Relaxed structures: C2/m Ni3Sn4(001) on Pm-3m BaZrO3(100)

2 cells of Ni3Sn4(001) on 3 of BaZrO3(100), with [010] along [010]; the film is strained by +3.8% and +3.7% in the plane and −2.7% along its normal. The learned potential PET-MAD placed the film on the substrate, for up to three pairs of terminations. DFT then relaxed up to 6 Å on each side of the interface, with the rest of the substrate held and the rest of the film rigid, and the same atoms of each slab alone.

The interface (15 Ba, 18 Ni, 45 O, 24 Sn and 15 Zr atoms), relaxed in r2SCAN+rVV10:
117
Lattice="4.1947 0 0 0 12.5841 0 0 0 48" pbc="T T F"
O 2.089 2.092 7.172
O 2.089 6.287 7.172
O 2.089 10.481 7.172
Ba 0.007 0.002 7.322
Ba 0.007 4.197 7.322
Ba 0.007 8.392 7.322
Zr 2.098 2.097 9.214
O 4.193 2.091 9.24
O 2.095 4.192 9.239
Zr 2.098 6.291 9.214
O 4.193 6.285 9.24
O 2.095 8.387 9.239
Zr 2.098 10.486 9.214
O 4.193 10.48 9.24
O 2.095 12.582 9.239
Ba 0 -0.001 11.387
O 2.097 2.096 11.364
Ba 0 4.194 11.387
O 2.097 6.29 11.364
Ba 0 8.389 11.387
O 2.097 10.485 11.364
O 2.097 0 13.454
O 0 2.097 13.454
Zr 2.097 2.097 13.454
O 2.097 4.195 13.454
O 0 6.292 13.454
Zr 2.097 6.292 13.454
O 2.097 8.389 13.454
O 0 10.487 13.454
Zr 2.097 10.487 13.454
Ba 0 0 15.551
O 2.097 2.097 15.551
Ba 0 4.195 15.551
O 2.097 6.292 15.551
Ba 0 8.389 15.551
O 2.097 10.487 15.551
O 2.097 0 17.649
O 0 2.097 17.649
Zr 2.097 2.097 17.649
O 2.097 4.195 17.649
O 0 6.292 17.649
Zr 2.097 6.292 17.649
O 2.097 8.389 17.649
O 0 10.487 17.649
Zr 2.097 10.487 17.649
Ba 0 0 19.746
O 2.097 2.097 19.746
Ba 0 4.195 19.746
O 2.097 6.292 19.746
Ba 0 8.389 19.746
O 2.097 10.487 19.746
O 2.098 0.008 21.798
O 0 2.109 21.836
Zr 2.098 2.092 21.833
O 2.098 4.195 21.801
O 0 6.308 21.847
Zr 2.098 6.277 21.831
O 0 10.464 21.828
Zr 2.098 10.508 21.836
O 2.098 8.387 21.874
O 2.098 2.117 23.938
Ba 0 8.399 23.864
O 2.098 10.627 23.932
Ba 0 0.003 24.022
Ba 0 4.164 23.959
O 2.098 6.172 23.96
O 2.098 8.366 25.573
O 0.001 2.114 25.764
Zr 2.097 2.124 25.984
O 2.098 4.239 25.979
Zr 2.098 6.351 25.982
Zr 2.098 10.357 25.976
O 0 10.489 25.973
O 2.098 0.023 26.1
O 0 6.33 26.121
Ni 2.098 4.144 27.987
Ni 0 10.498 27.979
Sn 0.001 5.681 28.323
Sn 2.098 12.218 28.323
Sn 0 2.543 28.641
Sn 2.098 8.855 28.701
Ni 2.098 6.44 29.501
Ni 0.001 0.206 29.641
Sn 2.098 4.003 30.543
Sn 0.001 10.305 30.515
Sn 2.098 0.749 31.239
Sn 0.001 7.032 31.18
Ni 0.001 2.454 31.283
Ni 2.098 8.721 31.279
Ni 2.098 2.882 32.874
Ni 0 9.174 32.874
Sn 0.001 4.629 32.988
Sn 2.099 10.921 32.988
Sn 0.001 1.272 33.597
Sn 2.098 7.564 33.597
Ni 2.099 5.159 34.524
Ni 0.001 11.451 34.524
Sn 2.098 2.759 35.45
Sn 0.001 9.051 35.45
Sn 0.002 5.694 36.055
Sn 2.099 11.986 36.055
Ni 0 1.147 36.171
Ni 2.098 7.439 36.171
Ni 2.097 1.565 37.758
Ni 0 7.857 37.758
Sn 4.194 3.245 37.931
Sn 2.097 9.537 37.931
Sn 2.097 6.223 38.41
Sn 4.194 12.515 38.41
Ni 2.098 3.747 39.467
Ni 0 10.039 39.467
Sn 2.092 1.351 40.449
Sn 4.19 7.643 40.449
Ni 2.092 6 40.821
Ni 4.189 12.292 40.821
Sn 4.193 4.463 40.859
Sn 2.095 10.755 40.859

The strained slab of C2/m Ni3Sn4(001) alone (18 Ni and 24 Sn atoms), relaxed in r2SCAN+rVV10:
42
Lattice="4.1947 0 0 0 12.5841 0 0 0 25.92" pbc="T T F"
Ni 2.101 4.346 6.654
Sn 0.003 5.842 6.652
Ni 0.004 10.638 6.654
Sn 2.101 12.134 6.653
Sn 0.003 2.682 7.02
Sn 2.1 8.974 7.021
Ni 0.003 0.274 8.018
Ni 2.1 6.566 8.018
Sn 2.1 4.099 9.056
Sn 0.002 10.391 9.056
Sn 2.1 0.791 9.557
Sn 0.003 7.083 9.556
Ni 0.003 2.459 9.697
Ni 2.1 8.751 9.697
Ni 2.1 2.89 11.309
Ni 0.003 9.183 11.309
Sn 0.003 4.638 11.424
Sn 2.101 10.93 11.424
Sn 0.003 1.281 12.032
Sn 2.1 7.573 12.032
Ni 2.101 5.168 12.959
Ni 0.004 11.46 12.959
Sn 2.1 2.767 13.885
Sn 0.003 9.059 13.885
Sn 0.004 5.703 14.49
Sn 2.101 11.995 14.49
Ni 0.002 1.156 14.606
Ni 2.1 7.448 14.606
Ni 2.1 1.573 16.193
Ni 0.002 7.866 16.193
Sn 0.002 3.253 16.366
Sn 2.099 9.546 16.366
Sn 2.099 6.231 16.846
Sn 0.002 12.524 16.846
Ni 2.1 3.756 17.902
Ni 0.002 10.048 17.902
Sn 2.095 1.359 18.884
Sn 4.192 7.651 18.884
Sn 0 4.471 19.294
Ni 2.094 6.008 19.256
Sn 2.098 10.763 19.294
Ni 4.192 12.3 19.256

The interface (15 Ba, 18 Ni, 45 O, 24 Sn and 15 Zr atoms), relaxed in r2SCAN+rVV10:
117
Lattice="4.1947 0 0 0 12.5841 0 0 0 48" pbc="T T F"
O 0.002 2.095 6.996
Zr 2.095 2.093 7.023
O 2.101 4.192 6.997
O 0.002 6.289 6.996
Zr 2.095 6.288 7.023
O 2.101 8.387 6.997
O 0.002 10.484 6.996
Zr 2.095 10.483 7.023
O 2.101 12.582 6.997
Ba 4.193 4.192 8.931
Ba 4.193 8.387 8.931
Ba 4.193 12.581 8.931
O 2.1 2.096 9.006
O 2.1 6.29 9.006
O 2.1 10.485 9.006
O 2.1 -0.001 11.118
O 0.001 2.095 11.117
Zr 2.095 2.096 11.126
O 2.1 4.194 11.118
O 0.001 6.289 11.117
Zr 2.095 6.291 11.126
O 2.1 8.388 11.118
O 0.001 10.484 11.117
Zr 2.095 10.486 11.126
Ba 0 0 13.201
O 2.097 2.097 13.201
Ba 0 4.195 13.201
O 2.097 6.292 13.201
Ba 0 8.389 13.201
O 2.097 10.487 13.201
O 2.097 0 15.299
O 0 2.097 15.299
Zr 2.097 2.097 15.299
O 2.097 4.195 15.299
O 0 6.292 15.299
Zr 2.097 6.292 15.299
O 2.097 8.389 15.299
O 0 10.487 15.299
Zr 2.097 10.487 15.299
Ba 0 0 17.396
O 2.097 2.097 17.396
Ba 0 4.195 17.396
O 2.097 6.292 17.396
Ba 0 8.389 17.396
O 2.097 10.487 17.396
O 2.097 0 19.493
O 0 2.097 19.493
Zr 2.097 2.097 19.493
O 2.097 4.195 19.493
O 0 6.292 19.493
Zr 2.097 6.292 19.493
O 2.097 8.389 19.493
O 0 10.487 19.493
Zr 2.097 10.487 19.493
O 2.098 6.318 21.538
Ba 0 0.015 21.587
O 2.098 2.054 21.61
Ba 0 4.18 21.554
Ba 0 8.383 21.556
O 2.098 10.518 21.622
O 2.098 4.18 23.599
O 0.001 6.28 23.568
Zr 2.098 6.285 23.647
O 0.001 2.088 23.723
O 2.098 8.405 23.66
O 0.001 10.491 23.742
Zr 2.098 10.474 23.729
Zr 2.098 2.103 23.756
O 2.098 12.581 23.762
Ba 4.194 4.274 25.562
O 2.099 6.267 25.644
Ba 0.001 8.23 25.616
Ba 0 12.572 25.652
O 2.1 2.201 25.858
O 2.1 10.516 25.895
Ni 2.103 2.215 27.883
Sn 2.102 10.134 28.09
Ni 0.005 8.619 28.422
Sn 0.008 3.763 28.764
Sn 2.103 7.01 28.762
Sn 0.007 0.692 28.87
Ni 0.006 10.848 29.583
Ni 2.105 4.653 29.87
Sn 2.105 2.139 30.638
Sn 0.007 8.483 30.821
Sn 2.104 11.428 31.221
Ni 0.007 0.541 31.436
Sn 0.008 5.189 31.432
Ni 2.105 6.863 31.449
Ni 2.104 1.004 33.046
Ni 0.007 7.296 33.046
Sn 0.008 2.751 33.16
Sn 2.105 9.043 33.16
Sn 2.105 5.686 33.769
Sn 0.007 11.978 33.769
Ni 2.105 3.281 34.696
Ni 0.008 9.573 34.696
Sn 2.105 0.881 35.621
Sn 0.007 7.173 35.621
Sn 0.008 3.816 36.227
Sn 2.106 10.108 36.227
Ni 2.104 5.561 36.343
Ni 0.007 11.853 36.343
Ni 0.007 5.979 37.93
Ni 2.104 12.271 37.93
Sn 0.006 1.367 38.103
Sn 2.104 7.659 38.103
Sn 2.104 4.345 38.583
Sn 0.006 10.637 38.583
Ni 2.104 1.869 39.639
Ni 0.007 8.161 39.639
Sn 0.002 5.764 40.621
Sn 2.099 12.056 40.621
Sn 0.005 2.584 41.031
Ni 2.099 4.121 40.993
Sn 2.102 8.877 41.031
Ni 0.002 10.413 40.993
